Relaxed crystal structures

Ti3Ta2MoB4 (P2/m), relaxed in r2SCAN:
{"group": "P2/m", "cell": {"a": 6.062, "b": 3.221, "c": 6.078, "beta": 91.05}, "sites": [["Mo", "1a", 0, 0, 0], ["Ti", "1g", 0.5, 0, 0.5], ["Ta", "2n", 0.1788, 0.5, 0.683], ["Ti", "2n", 0.3153, 0.5, 0.1746], ["B", "2m", 0.3968, 0, 0.8937], ["B", "2m", 0.1096, 0, 0.3944]]}
